Relaxed surfaces of Y8CN3 (R-3m)

Miller indices refer to the conventional cell with roughly a = 7.1 Å, c = 17.8 Å. A slab's termination, or an adsorbate's site, needn't be the most stable one. Unless it was free, the lattice is the bulk crystal's, which may come from another functional.

A (0001) slab (2 C, 6 N and 16 Y atoms), relaxed in RPBE:
24
Lattice="7.0691 0 0 -3.5345 6.122 0 0 0 23.9429" pbc="T T F"
Y 0 2.05 7.565
Y 3.535 2.041 7.615
Y -1.759 5.097 7.565
Y 1.759 5.097 7.565
C 0 0 8.957
N 3.535 0.003 8.997
N 1.77 3.06 8.997
N 5.299 3.06 8.997
Y 1.774 1.024 10.305
Y 5.295 1.024 10.305
Y 0 4.081 10.278
Y 3.535 4.073 10.305
Y 3.535 0.008 13.637
Y 1.774 3.057 13.637
Y 5.295 3.057 13.637
Y 0 0 13.665
N 1.77 1.022 14.946
N 5.299 1.022 14.946
N 3.535 4.078 14.946
C 0 4.081 14.986
Y 3.535 2.041 16.327
Y 0 2.032 16.378
Y -1.775 5.106 16.378
Y 1.775 5.106 16.378

A (0001) slab with H added as an adsorbate (2 C, 1 H, 6 N and 16 Y atoms), relaxed in RPBE with the first 12 atoms held:
25
Lattice="7.0691 0 0 -3.5345 6.122 0 0 0 23.9429" pbc="T T F"
Y 0 2.05 6.315
Y -1.759 5.097 6.315
Y 1.759 5.097 6.315
Y 3.535 2.041 6.365
C 0 0 7.707
N 3.535 0.003 7.747
N 1.77 3.06 7.747
N 5.299 3.06 7.747
Y 0 4.081 9.028
Y 1.774 1.024 9.055
Y 5.295 1.024 9.055
Y 3.535 4.073 9.055
Y 3.535 0.009 12.375
Y 1.782 3.063 12.389
Y 5.287 3.063 12.389
Y 3.535 6.114 12.416
N 1.77 1.02 13.718
N 5.299 1.02 13.718
C 0 4.078 13.738
N 3.535 4.086 13.719
Y 0 2.035 15.1
Y 3.535 2.024 15.09
Y -1.753 5.121 15.126
Y 1.753 5.121 15.126
H 3.535 0.039 16.128

A (0001) slab with H added as an adsorbate (2 C, 1 H, 6 N and 16 Y atoms), relaxed in RPBE with the first 12 atoms held:
25
Lattice="7.0691 0 0 -3.5345 6.122 0 0 0 23.9429" pbc="T T F"
Y 0 2.05 6.315
Y -1.759 5.097 6.315
Y 1.759 5.097 6.315
Y 3.535 2.041 6.365
C 0 0 7.707
N 3.535 0.003 7.747
N 1.77 3.06 7.747
N 5.299 3.06 7.747
Y 0 4.081 9.028
Y 1.774 1.024 9.055
Y 5.295 1.024 9.055
Y 3.535 4.073 9.055
Y 0.005 0.003 12.414
Y 3.536 0.009 12.391
Y 1.776 3.058 12.391
Y 5.293 3.056 12.425
N 1.771 1.022 13.656
N 5.305 1.023 13.696
C 0.007 4.085 13.749
N 3.539 4.083 13.696
Y 3.482 2.01 15.119
Y 1.793 5.117 15.096
Y 0.058 2.001 15.152
Y -1.773 5.172 15.152
H 1.809 1.044 16.339

A (0001) slab with OH added as an adsorbate (2 C, 1 H, 6 N, 1 O and 16 Y atoms), relaxed in RPBE with the first 12 atoms held:
26
Lattice="7.0691 0 0 -3.5345 6.122 0 0 0 23.9429" pbc="T T F"
Y 0 2.05 6.315
Y -1.759 5.097 6.315
Y 1.759 5.097 6.315
Y 3.535 2.041 6.365
C 0 0 7.707
N 3.535 0.003 7.747
N 1.77 3.06 7.747
N 5.299 3.06 7.747
Y 0 4.081 9.028
Y 1.774 1.024 9.055
Y 5.295 1.024 9.055
Y 3.535 4.073 9.055
Y 3.534 0.009 12.357
Y 1.782 3.064 12.384
Y 5.286 3.064 12.384
Y 3.534 6.112 12.412
N 1.78 1.018 13.72
N 5.289 1.018 13.72
C 0 4.09 13.737
N 3.534 4.08 13.717
Y 0 2.036 15.086
Y 3.534 2.022 15.088
Y -1.752 5.116 15.124
Y 1.751 5.116 15.124
O 3.534 0.033 16.396
H 3.535 0.086 17.365

A (0001) slab with OH added as an adsorbate (2 C, 1 H, 6 N, 1 O and 16 Y atoms), relaxed in RPBE with the first 12 atoms held:
26
Lattice="7.0691 0 0 -3.5345 6.122 0 0 0 23.9429" pbc="T T F"
Y 0 2.05 6.315
Y -1.759 5.097 6.315
Y 1.759 5.097 6.315
Y 3.535 2.041 6.365
C 0 0 7.707
N 3.535 0.003 7.747
N 1.77 3.06 7.747
N 5.299 3.06 7.747
Y 0 4.081 9.028
Y 1.774 1.024 9.055
Y 5.295 1.024 9.055
Y 3.535 4.073 9.055
Y 0.008 0.004 12.402
Y 3.531 0.01 12.387
Y 1.775 3.052 12.387
Y 5.292 3.055 12.42
N 1.768 1.02 13.67
N 5.306 1.016 13.705
N 3.534 4.086 13.705
C 0.009 4.086 13.763
Y 0.036 2 15.15
Y 3.5 2.02 15.127
Y 1.795 5.117 15.053
Y -1.784 5.152 15.15
O 1.83 1.056 16.487
H 1.861 1.073 17.458

A (0001) slab (2 C, 6 N and 16 Y atoms), relaxed in r2SCAN+rVV10:
24
Lattice="7.0691 0 0 -3.5345 6.122 0 0 0 23.9089" pbc="T T F"
Y 0 2.048 7.643
Y -1.761 5.098 7.643
Y 1.761 5.098 7.643
Y 3.535 2.041 7.708
C 0 0 8.975
N -1.759 3.066 8.966
N 1.759 3.066 8.966
N 0 6.113 8.966
Y 1.777 1.026 10.337
Y 5.292 1.026 10.337
Y 0 4.081 10.303
Y 3.535 4.07 10.337
Y 0 0 13.606
Y 3.535 0.011 13.572
Y 1.777 3.056 13.572
Y 5.292 3.056 13.572
N 1.759 1.016 14.943
N 5.31 1.016 14.943
C 0 4.081 14.934
N 3.535 4.091 14.943
Y 3.535 2.041 16.201
Y 0 2.033 16.266
Y -1.774 5.105 16.266
Y 1.774 5.105 16.266

A (0001) slab with CNY8 beyond the crystal's formula (6 C, 16 N and 48 Y atoms, net moment 14.7 μB), relaxed in r2SCAN+rVV10:
70
Lattice="7.0691 0 0 0 12.244 0 0 0 29.8397" pbc="T T F"
Y 3.535 2.15 7.649
Y 3.535 8.158 7.619
Y 1.675 11.107 7.576
Y 5.394 11.107 7.576
Y 0 2.056 7.662
Y 1.743 5.093 7.661
Y 5.326 5.093 7.661
Y 0 8.152 7.66
C 0 12.214 8.937
N 1.758 3.077 8.951
N 5.311 3.077 8.951
N 0 6.107 8.989
C 3.535 6.113 8.969
N 1.75 9.145 9.014
N 5.319 9.145 9.014
Y 3.535 4.047 10.326
Y 0 4.076 10.311
Y 1.752 7.143 10.316
Y 5.317 7.143 10.316
Y 3.535 10.106 10.303
Y 0 10.193 10.327
Y 1.708 1.064 10.359
Y 5.361 1.064 10.359
Y 3.535 0.012 13.56
Y 1.783 3.057 13.58
Y 5.286 3.057 13.58
Y 0 6.139 13.588
Y 3.535 6.124 13.608
Y 1.755 9.172 13.586
Y 5.314 9.172 13.586
Y 0 12.242 13.606
N 1.771 1.022 14.917
N 5.298 1.022 14.917
C 0 4.081 14.92
N 3.535 4.081 14.92
N 1.771 7.14 14.923
N 5.298 7.14 14.923
N 0 10.203 14.92
C 3.535 10.203 14.92
Y 3.535 2.038 16.232
Y 0 8.164 16.233
Y 0 2.024 16.252
Y 1.783 5.106 16.259
Y 5.286 5.106 16.259
Y 3.535 8.15 16.28
Y 1.755 11.234 16.254
Y 5.314 11.234 16.254
Y 1.752 1.02 19.524
Y 5.317 1.02 19.524
Y 0 4.087 19.529
Y 3.535 4.116 19.514
Y 1.708 7.099 19.481
Y 5.361 7.099 19.481
Y 0 10.214 19.513
Y 3.535 10.3 19.536
N 1.75 11.262 20.826
N 5.319 11.262 20.826
C 3.535 2.05 20.87
N 0 2.055 20.851
N 1.758 5.086 20.889
N 5.311 5.086 20.889
C 0 8.192 20.902
Y 0 0.011 22.18
Y 3.535 0.004 22.22
Y 1.743 3.07 22.179
Y 5.326 3.07 22.179
Y 3.535 6.012 22.191
Y 0 6.106 22.178
Y 1.675 9.3 22.264
Y 5.394 9.3 22.264

A (0001) slab with N6Y16 beyond the crystal's formula (4 C, 18 N and 48 Y atoms, net moment 13.3 μB), relaxed in r2SCAN+rVV10:
70
Lattice="7.0691 0 0 0 12.244 0 0 0 29.8397" pbc="T T F"
Y 3.535 8.192 7.645
Y 1.863 11.126 7.632
Y 5.206 11.126 7.632
Y 3.535 1.996 7.703
Y 0 2.142 7.658
Y 1.742 5.092 7.67
Y 5.327 5.092 7.67
Y 0 8.187 7.652
N 1.76 3.065 8.966
N 5.309 3.065 8.966
N 0 6.118 8.999
C 3.535 6.109 8.976
N 1.773 9.165 9.029
N 5.296 9.165 9.029
N 3.535 12.211 9
Y 3.535 4.049 10.32
Y 0 4.065 10.325
Y 1.756 7.15 10.318
Y 5.313 7.15 10.318
Y 0 10.127 10.335
Y 3.535 10.213 10.339
Y 1.827 1.044 10.354
Y 5.242 1.044 10.354
Y 3.535 0.017 13.58
Y 1.782 3.057 13.58
Y 5.287 3.057 13.58
Y 0 6.139 13.59
Y 3.535 6.123 13.607
Y 1.752 9.169 13.59
Y 5.317 9.169 13.59
Y 0 12.243 13.581
N 1.764 1.022 14.913
N 5.305 1.022 14.913
C 0 4.081 14.92
N 3.535 4.081 14.92
N 1.764 7.14 14.927
N 5.305 7.14 14.927
N 0 10.203 14.92
C 3.535 10.203 14.92
Y 3.535 2.039 16.233
Y 1.752 11.237 16.25
Y 5.317 11.237 16.25
Y 0 2.024 16.25
Y 1.782 5.106 16.26
Y 5.287 5.106 16.26
Y 3.535 8.145 16.26
Y 0 8.164 16.259
Y 1.756 1.013 19.521
Y 5.313 1.013 19.521
Y 0 4.098 19.515
Y 3.535 4.113 19.519
Y 1.827 7.119 19.486
Y 5.242 7.119 19.486
Y 3.535 10.193 19.501
Y 0 10.28 19.505
N 0 2.045 20.841
N 3.535 8.195 20.84
N 1.773 11.242 20.811
N 5.296 11.242 20.811
C 3.535 2.054 20.864
N 1.76 5.097 20.873
N 5.309 5.097 20.873
Y 3.535 6.166 22.137
Y 1.742 3.071 22.17
Y 5.327 3.071 22.17
Y 0 6.02 22.182
Y 1.863 9.281 22.208
Y 5.206 9.281 22.208
Y 0 12.219 22.188
Y 3.535 12.214 22.195

A (0001) slab with C2N2Y16 beyond the crystal's formula (6 C, 14 N and 48 Y atoms, net moment 14.2 μB), relaxed in r2SCAN+rVV10:
68
Lattice="7.0691 0 0 0 12.244 0 0 0 29.8397" pbc="T T F"
Y 3.535 4.273 7.523
Y 0 4.316 7.555
Y 1.756 7.204 7.611
Y 5.313 7.204 7.611
Y 0 10.217 7.638
Y 1.786 0.93 7.652
Y 5.283 0.93 7.652
Y 3.535 10.222 7.675
N 0 6.231 8.957
C 3.535 6.207 8.955
N 1.766 9.203 9.008
N 5.303 9.203 9.008
C 0 12.235 8.978
N 3.535 12.206 9.004
Y 1.758 5.155 10.299
Y 5.311 5.155 10.299
Y 0 8.185 10.288
Y 3.535 8.194 10.319
Y 1.774 11.221 10.34
Y 5.296 11.221 10.34
Y 3.535 1.927 10.408
Y 0 1.975 10.41
Y 1.754 3.064 13.559
Y 5.315 3.064 13.559
Y 0 6.114 13.554
Y 3.535 6.127 13.577
Y 1.782 9.201 13.597
Y 5.287 9.201 13.597
Y 0 12.236 13.633
Y 3.535 12.215 13.61
N 0 2.041 14.92
C 3.535 2.041 14.92
N 1.766 5.102 14.895
N 5.303 5.102 14.895
C 0 8.163 14.92
N 3.535 8.163 14.92
N 1.766 11.223 14.945
N 5.303 11.223 14.945
Y 0 4.089 16.207
Y 3.535 4.111 16.23
Y 1.782 7.124 16.243
Y 5.287 7.124 16.243
Y 1.754 1.018 16.281
Y 5.315 1.018 16.281
Y 0 10.211 16.286
Y 3.535 10.199 16.263
Y 0 2.106 19.43
Y 3.535 2.154 19.432
Y 1.774 5.104 19.5
Y 5.296 5.104 19.5
Y 3.535 8.132 19.521
Y 1.758 11.171 19.541
Y 5.311 11.171 19.541
Y 0 8.141 19.552
N 3.535 4.119 20.836
N 1.766 7.123 20.832
N 5.303 7.123 20.832
C 0 4.09 20.862
N 0 10.095 20.883
C 3.535 10.119 20.885
Y 1.786 3.151 22.188
Y 5.283 3.151 22.188
Y 0 6.108 22.202
Y 3.535 6.104 22.165
Y 1.756 9.121 22.229
Y 5.313 9.121 22.229
Y 0 12.009 22.285
Y 3.535 12.052 22.316

A (0001) slab with N4Y16 beyond the crystal's formula (4 C, 16 N and 48 Y atoms, net moment 12 μB), relaxed in r2SCAN+rVV10:
68
Lattice="7.0691 0 0 0 12.244 0 0 0 29.8397" pbc="T T F"
Y 1.744 5.036 7.634
Y 5.325 5.036 7.634
Y 0 8.081 7.644
Y 3.535 8.092 7.615
Y 1.762 10.978 7.568
Y 5.307 10.978 7.568
Y 0 2.075 7.672
Y 3.535 2.117 7.681
N 1.756 3.05 8.984
N 5.313 3.05 8.984
N 0 6.06 9.005
C 3.535 6.06 8.988
N 1.758 9.063 8.985
N 5.311 9.063 8.985
Y 0 4.034 10.315
Y 3.535 4.019 10.331
Y 1.75 7.094 10.31
Y 5.319 7.094 10.31
Y 0 10.111 10.316
Y 3.535 10.074 10.304
Y 1.767 1.073 10.386
Y 5.302 1.073 10.386
Y 0 0.001 13.589
Y 3.535 0.016 13.566
Y 1.782 3.053 13.584
Y 5.287 3.053 13.584
Y 0 6.136 13.587
Y 3.535 6.123 13.606
Y 1.751 9.173 13.582
Y 5.318 9.173 13.582
N 1.769 1.022 14.926
N 5.3 1.022 14.926
C 0 4.081 14.92
N 3.535 4.081 14.92
N 1.769 7.14 14.914
N 5.3 7.14 14.914
N 0 10.203 14.92
C 3.535 10.203 14.92
Y 3.535 2.04 16.233
Y 0 2.027 16.252
Y 1.782 5.11 16.256
Y 5.287 5.11 16.256
Y 3.535 8.147 16.273
Y 0 8.161 16.25
Y 1.751 11.233 16.258
Y 5.318 11.233 16.258
Y 1.75 1.069 19.53
Y 5.319 1.069 19.53
Y 0 4.129 19.525
Y 3.535 4.144 19.508
Y 1.767 7.089 19.454
Y 5.302 7.089 19.454
Y 0 10.295 19.524
Y 3.535 10.333 19.536
N 0 2.103 20.835
C 3.535 2.102 20.852
N 1.756 5.113 20.856
N 5.313 5.113 20.856
N 1.758 11.344 20.854
N 5.311 11.344 20.854
Y 0 0.082 22.195
Y 3.535 0.07 22.225
Y 1.744 3.127 22.206
Y 5.325 3.127 22.206
Y 3.535 6.046 22.159
Y 0 6.088 22.168
Y 1.762 9.429 22.272
Y 5.307 9.429 22.272
